Relaxed structures from a DFT study of hexafluoroacetylacetone (enol) adsorbed on bare AlN(10-10)

They can include metastable forms and reference structures, such as a clean host or a free molecule. Learned potentials proposed many of the starting structures, and made any amorphous part.

A slab (Al48C5F6H2N48O2), relaxed in r2SCAN+rVV10 with the first 48 atoms held:
111
Lattice="10.556 0 0 -4.6852 8.7729 0 0 0 30" pbc="T T F"
N 8.3 0.931 5.001
N 0.482 2.393 5
N 3.22 3.856 5
N 5.958 5.318 5
N -1.861 6.78 5
N 0.877 8.242 5
Al 1.306 0.851 5.201
Al 4.044 2.313 5.201
Al 6.782 3.775 5.202
Al -1.037 5.237 5.201
Al 1.701 6.699 5.201
Al 4.439 8.161 5.201
Al 6.656 0.716 5.763
N 3.024 0.928 5.84
Al -1.162 2.178 5.763
N 5.762 2.39 5.841
Al 1.576 3.64 5.763
N -2.057 3.853 5.841
Al 4.313 5.102 5.763
N 0.681 5.315 5.84
Al -3.505 6.564 5.763
N 3.419 6.777 5.84
Al -0.767 8.026 5.763
N -4.399 8.239 5.84
N 6.92 0.221 7.64
N -0.898 1.683 7.64
N 1.84 3.146 7.64
N 4.577 4.608 7.64
N -3.241 6.07 7.64
N -0.503 7.532 7.64
Al -0.009 0.019 7.68
Al 2.728 1.482 7.68
Al 5.466 2.944 7.681
Al -2.352 4.406 7.681
Al 0.386 5.868 7.68
Al 3.123 7.33 7.68
Al 5.277 0.003 8.512
N 1.644 0.218 8.535
Al 8.015 1.465 8.512
N 4.381 1.681 8.535
Al 0.197 2.927 8.512
N 7.119 3.143 8.536
Al 2.934 4.389 8.512
N -0.699 4.605 8.535
Al 5.673 5.851 8.512
N 2.038 6.067 8.535
Al -2.146 7.314 8.512
N 4.777 7.529 8.535
Al 1.366 0.735 10.342
N 8.293 0.95 10.315
Al 4.096 2.202 10.342
N 0.473 2.409 10.327
Al 6.837 3.66 10.341
N 3.207 3.882 10.321
Al -0.966 5.129 10.34
N 5.938 5.333 10.316
N -1.881 6.801 10.327
Al 4.495 8.051 10.336
N 0.874 8.257 10.321
Al 1.779 6.584 10.357
Al 6.64 0.756 11.174
N 3 0.948 11.222
Al 9.366 2.221 11.171
N 5.738 2.411 11.197
Al 1.567 3.675 11.196
N -2.065 3.887 11.191
Al 4.298 5.131 11.211
N 0.679 5.341 11.215
Al 7.02 6.569 11.191
Al -0.783 8.061 11.167
N 6.132 8.247 11.232
N 3.437 6.821 11.261
Al 0.044 0.018 13.027
N 6.954 0.195 12.999
N 9.655 1.649 13.004
N 1.845 3.122 13.033
N 4.554 4.614 13.001
N 7.302 6.054 13.016
N -0.482 7.505 13
Al 2.752 1.457 13.099
Al 5.459 2.932 13.064
Al -2.334 4.383 13.054
Al 0.425 5.833 13.089
Al 3.123 7.284 13.107
Al 5.232 0.114 13.629
Al 0.118 3.048 13.642
Al -2.188 7.393 13.629
Al 7.923 1.609 13.687
N 4.404 1.648 13.833
N 7.11 3.159 13.773
Al 2.88 4.475 13.797
N -0.696 4.596 13.834
N 1.662 0.177 13.875
Al 5.71 5.746 13.919
N 2.052 6.058 13.876
N 4.844 7.554 14.071
H -3.709 8.344 15.346
F 8.048 0.901 15.522
C 4.982 7.796 15.547
F 3.05 3.795 15.614
O 5.611 5.078 15.577
F -0.404 1.399 15.849
O 6.331 7.72 15.953
C 9.27 0.427 16.097
C 4.576 5.52 16.258
C 4.171 6.793 16.327
C 3.718 4.428 16.801
H 3.257 7.072 16.826
F 4.352 3.42 17.341
F 9.039 0.422 17.389
F 2.709 4.794 17.557

A slab (Al48C5F6H2N48O2), relaxed in r2SCAN+rVV10 with the first 48 atoms held:
111
Lattice="10.556 0 0 -4.6852 8.7729 0 0 0 30" pbc="T T F"
N 8.3 0.931 5.001
N 0.482 2.393 5
N 3.22 3.856 5
N 5.958 5.318 5
N -1.861 6.78 5
N 0.877 8.242 5
Al 1.306 0.851 5.201
Al 4.044 2.313 5.201
Al 6.782 3.775 5.202
Al -1.037 5.237 5.201
Al 1.701 6.699 5.201
Al 4.439 8.161 5.201
Al 6.656 0.716 5.763
N 3.024 0.928 5.84
Al -1.162 2.178 5.763
N 5.762 2.39 5.841
Al 1.576 3.64 5.763
N -2.057 3.853 5.841
Al 4.313 5.102 5.763
N 0.681 5.315 5.84
Al -3.505 6.564 5.763
N 3.419 6.777 5.84
Al -0.767 8.026 5.763
N -4.399 8.239 5.84
N 6.92 0.221 7.64
N -0.898 1.683 7.64
N 1.84 3.146 7.64
N 4.577 4.608 7.64
N -3.241 6.07 7.64
N -0.503 7.532 7.64
Al -0.009 0.019 7.68
Al 2.728 1.482 7.68
Al 5.466 2.944 7.681
Al -2.352 4.406 7.681
Al 0.386 5.868 7.68
Al 3.123 7.33 7.68
Al 5.277 0.003 8.512
N 1.644 0.218 8.535
Al 8.015 1.465 8.512
N 4.381 1.681 8.535
Al 0.197 2.927 8.512
N 7.119 3.143 8.536
Al 2.934 4.389 8.512
N -0.699 4.605 8.535
Al 5.673 5.851 8.512
N 2.038 6.067 8.535
Al -2.146 7.314 8.512
N 4.777 7.529 8.535
Al 1.363 0.743 10.347
N 8.284 0.944 10.319
Al 4.102 2.193 10.341
N 0.458 2.417 10.342
Al 6.848 3.66 10.347
N 3.201 3.865 10.315
N 5.944 5.338 10.329
Al 1.754 6.598 10.324
N -1.854 6.803 10.326
Al 4.502 8.052 10.33
N 0.868 8.266 10.316
Al -0.963 5.119 10.351
Al 6.627 0.77 11.197
N 3.005 0.956 11.22
Al 9.349 2.195 11.218
N 5.737 2.428 11.198
Al 1.567 3.664 11.196
N -2.059 3.878 11.205
Al 4.29 5.102 11.18
N 0.702 5.353 11.248
Al -3.514 6.604 11.168
N 3.402 6.774 11.19
Al -0.772 8.077 11.194
N 6.139 8.264 11.214
Al 3.169 7.369 12.945
N 6.917 0.202 12.97
N 1.849 3.141 13.033
N 4.553 4.569 13.026
N -3.208 6.045 12.998
N -0.479 7.513 13.032
Al 0.012 0.007 13.084
Al 2.765 1.447 13.098
N 9.625 1.643 13.066
Al 5.494 2.885 13.078
Al 8.224 4.348 13.076
Al 0.364 5.843 13.068
Al 5.642 5.907 13.616
Al -2.205 7.434 13.645
Al 0.12 3.016 13.653
Al 5.251 0.085 13.809
N 7.121 3.138 13.815
Al 2.919 4.393 13.831
N -0.674 4.58 13.837
N 4.802 7.469 13.783
N 1.653 0.202 13.851
Al 7.914 1.527 13.897
N 4.398 1.658 13.863
N 2.095 6.103 13.969
H 4.101 7.207 15.082
C 2.215 6.576 15.389
O 7.732 0.751 15.581
F 2.478 4.207 15.723
C 1.367 7.823 15.748
O 3.527 6.707 15.809
C 6.636 0.28 16.042
F 0.515 5.078 16.325
C 1.778 5.409 16.314
H 0.454 7.618 16.302
F 6.012 2.482 16.73
C 5.913 1.199 17.049
F 4.616 0.892 17.196
F 2.227 5.455 17.534
F 6.509 1.022 18.247

A slab (Al48C5F6H2N48O2), relaxed in r2SCAN+rVV10 with the first 48 atoms held:
111
Lattice="10.556 0 0 -4.6852 8.7729 0 0 0 30" pbc="T T F"
N 8.3 0.931 5.001
N 0.482 2.393 5
N 3.22 3.856 5
N 5.958 5.318 5
N -1.861 6.78 5
N 0.877 8.242 5
Al 1.306 0.851 5.201
Al 4.044 2.313 5.201
Al 6.782 3.775 5.202
Al -1.037 5.237 5.201
Al 1.701 6.699 5.201
Al 4.439 8.161 5.201
Al 6.656 0.716 5.763
N 3.024 0.928 5.84
Al -1.162 2.178 5.763
N 5.762 2.39 5.841
Al 1.576 3.64 5.763
N -2.057 3.853 5.841
Al 4.313 5.102 5.763
N 0.681 5.315 5.84
Al -3.505 6.564 5.763
N 3.419 6.777 5.84
Al -0.767 8.026 5.763
N -4.399 8.239 5.84
N 6.92 0.221 7.64
N -0.898 1.683 7.64
N 1.84 3.146 7.64
N 4.577 4.608 7.64
N -3.241 6.07 7.64
N -0.503 7.532 7.64
Al -0.009 0.019 7.68
Al 2.728 1.482 7.68
Al 5.466 2.944 7.681
Al -2.352 4.406 7.681
Al 0.386 5.868 7.68
Al 3.123 7.33 7.68
Al 5.277 0.003 8.512
N 1.644 0.218 8.535
Al 8.015 1.465 8.512
N 4.381 1.681 8.535
Al 0.197 2.927 8.512
N 7.119 3.143 8.536
Al 2.934 4.389 8.512
N -0.699 4.605 8.535
Al 5.673 5.851 8.512
N 2.038 6.067 8.535
Al -2.146 7.314 8.512
N 4.777 7.529 8.535
Al 1.37 0.741 10.339
N 8.288 0.958 10.324
Al 4.114 2.208 10.343
N 0.479 2.418 10.318
Al 6.849 3.663 10.349
N 3.205 3.877 10.322
Al -0.974 5.129 10.338
N 5.943 5.329 10.321
N -1.873 6.795 10.314
Al 4.487 8.044 10.336
N 0.865 8.253 10.326
Al 1.757 6.573 10.354
Al 6.636 0.748 11.177
N 3.022 0.96 11.19
Al -1.157 2.207 11.185
N 5.765 2.423 11.232
Al 1.563 3.664 11.214
N -2.043 3.882 11.248
Al 4.285 5.126 11.197
Al 7.022 6.606 11.158
N 3.399 6.796 11.215
Al -0.796 8.06 11.179
N 6.13 8.264 11.184
N 0.644 5.324 11.253
N 6.927 0.194 13.016
N -0.898 1.686 13
N 1.847 3.16 13.014
N 4.588 4.581 13.033
N 7.325 6.036 12.975
N -0.514 7.475 13.011
Al 5.865 8.769 13.045
Al 2.748 1.472 13.052
Al 5.486 2.913 13.112
Al 8.199 4.375 13.056
Al 0.452 5.848 13.088
Al 3.136 7.284 13.091
Al 5.201 0.09 13.643
Al 5.605 5.978 13.625
N 1.638 0.227 13.74
Al 7.963 1.558 13.653
Al -2.248 7.449 13.662
N 4.399 1.64 13.828
Al 2.896 4.471 13.812
N 4.788 7.522 13.832
Al 0.242 2.838 13.884
N 7.159 3.13 13.912
N 2.057 6.049 13.875
N -0.684 4.596 14.091
H 8.069 3.7 15.403
O 0.64 2.325 15.542
F -2.333 6.717 15.48
F 3.363 3.83 15.595
C -0.818 4.763 15.578
F -0.241 7.122 15.927
O -1.809 3.922 16.102
C -1.181 6.183 16.111
C 1.093 3.351 16.226
C 0.492 4.539 16.317
C 2.507 3.241 16.704
F 2.976 2.037 16.842
H 0.979 5.356 16.826
F -1.485 6.162 17.387
F 2.84 3.992 17.729

A slab (Al48C5F6H2N48O2), relaxed in r2SCAN+rVV10 with the first 48 atoms held:
111
Lattice="10.556 0 0 -4.6852 8.7729 0 0 0 30" pbc="T T F"
N 8.3 0.931 5.001
N 0.482 2.393 5
N 3.22 3.856 5
N 5.958 5.318 5
N -1.861 6.78 5
N 0.877 8.242 5
Al 1.306 0.851 5.201
Al 4.044 2.313 5.201
Al 6.782 3.775 5.202
Al -1.037 5.237 5.201
Al 1.701 6.699 5.201
Al 4.439 8.161 5.201
Al 6.656 0.716 5.763
N 3.024 0.928 5.84
Al -1.162 2.178 5.763
N 5.762 2.39 5.841
Al 1.576 3.64 5.763
N -2.057 3.853 5.841
Al 4.313 5.102 5.763
N 0.681 5.315 5.84
Al -3.505 6.564 5.763
N 3.419 6.777 5.84
Al -0.767 8.026 5.763
N -4.399 8.239 5.84
N 6.92 0.221 7.64
N -0.898 1.683 7.64
N 1.84 3.146 7.64
N 4.577 4.608 7.64
N -3.241 6.07 7.64
N -0.503 7.532 7.64
Al -0.009 0.019 7.68
Al 2.728 1.482 7.68
Al 5.466 2.944 7.681
Al -2.352 4.406 7.681
Al 0.386 5.868 7.68
Al 3.123 7.33 7.68
Al 5.277 0.003 8.512
N 1.644 0.218 8.535
Al 8.015 1.465 8.512
N 4.381 1.681 8.535
Al 0.197 2.927 8.512
N 7.119 3.143 8.536
Al 2.934 4.389 8.512
N -0.699 4.605 8.535
Al 5.673 5.851 8.512
N 2.038 6.067 8.535
Al -2.146 7.314 8.512
N 4.777 7.529 8.535
Al 1.361 0.738 10.348
N 8.291 0.953 10.342
Al 4.098 2.197 10.341
N 0.47 2.414 10.323
Al 6.844 3.657 10.34
N 3.203 3.87 10.315
Al -0.969 5.117 10.347
N 5.94 5.338 10.323
Al 1.758 6.593 10.322
N -1.86 6.801 10.324
Al 4.499 8.054 10.341
N 0.875 8.266 10.319
Al 6.627 0.761 11.194
N 3.006 0.952 11.208
Al -1.161 2.216 11.224
N 5.742 2.419 11.21
Al 1.56 3.657 11.207
N 8.486 3.869 11.195
Al 4.286 5.111 11.176
N 0.7 5.35 11.213
Al -3.521 6.607 11.164
N 3.393 6.787 11.222
Al -0.775 8.076 11.185
N 6.129 8.265 11.228
N 6.92 0.204 13.043
N 1.837 3.128 12.999
N 4.58 4.58 13.008
Al 0.358 5.821 13.02
N -3.225 6.042 12.983
Al 3.153 7.34 13.006
N -0.456 7.522 13.006
Al 0.016 0.002 13.116
Al 2.733 1.443 13.08
N -0.868 1.678 13.083
Al 5.48 2.895 13.079
Al -2.329 4.365 13.053
Al 5.637 5.931 13.614
Al -2.179 7.4 13.635
Al 7.956 1.601 13.671
Al 5.208 0.113 13.798
N 1.674 0.16 13.837
N 7.118 3.14 13.839
Al 2.949 4.324 13.805
N -0.706 4.612 13.772
N 4.37 1.682 13.86
Al 0.169 3.059 13.883
N 2.072 6.039 13.936
N 4.777 7.472 13.855
H 3.918 7.144 15.153
C 2.218 6.062 15.411
O 0.774 2.962 15.624
F 0.823 8.058 15.577
C 2.553 4.609 15.926
O 3.244 6.873 15.884
F -0.165 6.131 16.016
C 1.832 3.424 16.144
C 1.009 6.697 16.15
H 3.412 4.682 16.582
F 2.246 1.189 16.856
C 2.439 2.457 17.194
F 3.748 2.645 17.398
F 1.235 6.926 17.416
F 1.806 2.683 18.363

A slab (Al48C5F6H2N48O2), relaxed in r2SCAN+rVV10 with the first 48 atoms held:
111
Lattice="10.556 0 0 -4.6852 8.7729 0 0 0 30" pbc="T T F"
N 8.3 0.931 5.001
N 0.482 2.393 5
N 3.22 3.856 5
N 5.958 5.318 5
N -1.861 6.78 5
N 0.877 8.242 5
Al 1.306 0.851 5.201
Al 4.044 2.313 5.201
Al 6.782 3.775 5.202
Al -1.037 5.237 5.201
Al 1.701 6.699 5.201
Al 4.439 8.161 5.201
Al 6.656 0.716 5.763
N 3.024 0.928 5.84
Al -1.162 2.178 5.763
N 5.762 2.39 5.841
Al 1.576 3.64 5.763
N -2.057 3.853 5.841
Al 4.313 5.102 5.763
N 0.681 5.315 5.84
Al -3.505 6.564 5.763
N 3.419 6.777 5.84
Al -0.767 8.026 5.763
N -4.399 8.239 5.84
N 6.92 0.221 7.64
N -0.898 1.683 7.64
N 1.84 3.146 7.64
N 4.577 4.608 7.64
N -3.241 6.07 7.64
N -0.503 7.532 7.64
Al -0.009 0.019 7.68
Al 2.728 1.482 7.68
Al 5.466 2.944 7.681
Al -2.352 4.406 7.681
Al 0.386 5.868 7.68
Al 3.123 7.33 7.68
Al 5.277 0.003 8.512
N 1.644 0.218 8.535
Al 8.015 1.465 8.512
N 4.381 1.681 8.535
Al 0.197 2.927 8.512
N 7.119 3.143 8.536
Al 2.934 4.389 8.512
N -0.699 4.605 8.535
Al 5.673 5.851 8.512
N 2.038 6.067 8.535
Al -2.146 7.314 8.512
N 4.777 7.529 8.535
Al 1.351 0.738 10.343
N 8.287 0.952 10.33
Al 4.114 2.203 10.338
N 0.458 2.409 10.322
N 3.207 3.874 10.316
Al -0.987 5.125 10.31
N 5.951 5.336 10.333
Al 1.767 6.601 10.315
N -1.867 6.806 10.323
N 0.871 8.266 10.325
Al 6.859 3.656 10.366
Al 4.491 8.047 10.354
Al 6.646 0.754 11.234
N 3.001 0.965 11.197
Al 9.371 2.198 11.228
N 5.752 2.413 11.202
Al 1.566 3.641 11.185
Al 4.289 5.122 11.194
N 0.672 5.323 11.152
Al -3.522 6.603 11.182
N 3.378 6.787 11.239
Al -0.789 8.098 11.164
N 6.137 8.26 11.224
N -2.025 3.904 11.256
Al 0.348 5.889 12.858
N 6.921 0.2 13.043
N 9.635 1.675 13.035
N 1.853 3.117 13.002
N 4.584 4.566 12.998
N -3.178 6.051 13.04
N -0.518 7.531 13.001
Al 2.765 1.456 13.066
Al 5.508 2.889 13.073
Al 8.226 4.359 13.108
Al 3.157 7.341 13.078
Al 5.829 8.765 13.106
Al -2.242 7.503 13.632
Al 5.641 5.904 13.661
Al 5.238 0.099 13.792
N 1.615 0.262 13.849
N 4.392 1.662 13.846
Al 0.217 2.863 13.797
N 7.13 3.154 13.808
Al 2.963 4.349 13.805
N 1.93 6.02 13.803
N 4.801 7.436 13.82
N -0.507 4.607 13.943
Al 7.951 1.544 13.95
C 1.582 5.632 15.158
C 0.058 5.007 15.285
F 8.249 1.057 15.527
O 2.577 4.689 15.524
F 0.855 7.93 15.562
H -0.566 5.794 15.732
C 1.677 6.826 16.125
C 0.066 3.793 16.243
F 8.273 3.776 16.259
F 2.868 7.319 16.25
C -1.134 3.288 16.636
H 1.918 3.771 16.604
O 1.096 3.465 17.063
F 1.134 6.622 17.306
F -1.248 2.407 17.577

A slab (Al48C5F6H2N48O2), relaxed in r2SCAN+rVV10 with the first 48 atoms held:
111
Lattice="10.556 0 0 -4.6852 8.7729 0 0 0 30" pbc="T T F"
N 8.3 0.931 5.001
N 0.482 2.393 5
N 3.22 3.856 5
N 5.958 5.318 5
N -1.861 6.78 5
N 0.877 8.242 5
Al 1.306 0.851 5.201
Al 4.044 2.313 5.201
Al 6.782 3.775 5.202
Al -1.037 5.237 5.201
Al 1.701 6.699 5.201
Al 4.439 8.161 5.201
Al 6.656 0.716 5.763
N 3.024 0.928 5.84
Al -1.162 2.178 5.763
N 5.762 2.39 5.841
Al 1.576 3.64 5.763
N -2.057 3.853 5.841
Al 4.313 5.102 5.763
N 0.681 5.315 5.84
Al -3.505 6.564 5.763
N 3.419 6.777 5.84
Al -0.767 8.026 5.763
N -4.399 8.239 5.84
N 6.92 0.221 7.64
N -0.898 1.683 7.64
N 1.84 3.146 7.64
N 4.577 4.608 7.64
N -3.241 6.07 7.64
N -0.503 7.532 7.64
Al -0.009 0.019 7.68
Al 2.728 1.482 7.68
Al 5.466 2.944 7.681
Al -2.352 4.406 7.681
Al 0.386 5.868 7.68
Al 3.123 7.33 7.68
Al 5.277 0.003 8.512
N 1.644 0.218 8.535
Al 8.015 1.465 8.512
N 4.381 1.681 8.535
Al 0.197 2.927 8.512
N 7.119 3.143 8.536
Al 2.934 4.389 8.512
N -0.699 4.605 8.535
Al 5.673 5.851 8.512
N 2.038 6.067 8.535
Al -2.146 7.314 8.512
N 4.777 7.529 8.535
Al 1.376 0.757 10.312
N 8.293 0.955 10.323
N 0.482 2.422 10.328
Al 6.826 3.663 10.343
N 3.202 3.874 10.33
Al -0.961 5.13 10.34
N 5.931 5.332 10.32
N -1.866 6.8 10.312
Al 4.485 8.045 10.307
N 0.863 8.26 10.338
Al 4.092 2.197 10.357
Al 1.772 6.581 10.364
N -4.404 8.248 11.132
Al 6.634 0.755 11.18
Al -1.181 2.249 11.157
N 5.738 2.412 11.224
Al 1.569 3.683 11.248
N -2.074 3.887 11.189
Al 4.288 5.119 11.23
N 0.673 5.345 11.223
Al 7.047 6.565 11.172
N 3.44 6.822 11.246
Al -0.797 8.045 11.21
N 2.978 0.94 11.256
Al 10.517 0.041 12.83
N 6.977 0.205 13.032
N 9.649 1.682 12.996
Al -2.309 4.387 13.047
N 4.545 4.602 13.035
N -3.214 6.046 12.967
N -0.516 7.496 13.034
Al 2.756 1.499 13.1
Al 5.427 2.921 13.107
N 1.845 3.138 13.066
Al 0.427 5.823 13.104
Al 3.14 7.28 13.091
Al 7.916 1.661 13.611
Al 5.246 0.06 13.67
N 1.52 0.17 13.83
N 4.404 1.592 13.836
Al 0.154 3.027 13.791
N 7.093 3.193 13.83
Al 5.722 5.763 13.787
Al -2.154 7.28 13.829
N -0.694 4.588 13.86
N 2.05 6.102 13.859
N 4.943 7.53 13.865
Al 2.881 4.487 13.991
C 5.359 8.04 15.207
C -3.615 8.544 15.161
H 9.432 0.108 15.557
F 0.461 2.08 15.592
F 3.192 4.018 15.572
O -2.743 7.489 15.551
O 5.969 5.778 15.7
H 6.914 6.124 15.814
C 1.212 0.938 16.148
C 5.237 6.903 16.155
F 2.427 1.369 16.306
C 4.441 6.774 17.206
F 0.639 0.739 17.319
F 3.684 7.758 17.639
F 4.315 5.703 17.931

The free adsorbate (C5F6H2O2), relaxed in r2SCAN+rVV10:
15
C5F6H2O2
O 1.409 -1.861 0.032
C 0.266 -1.483 0.12
C -0.217 -0.113 0.031
C 0.582 0.949 -0.177
O 1.903 0.875 -0.31
C 0.018 2.355 -0.218
F -1.295 2.387 -0.412
F 0.613 3.054 -1.212
F 0.293 3.003 0.927
C -0.867 -2.518 0.353
F -1.523 -2.242 1.499
F -1.77 -2.458 -0.647
F -0.402 -3.756 0.424
H -1.277 0.07 0.133
H 2.266 1.739 -0.544
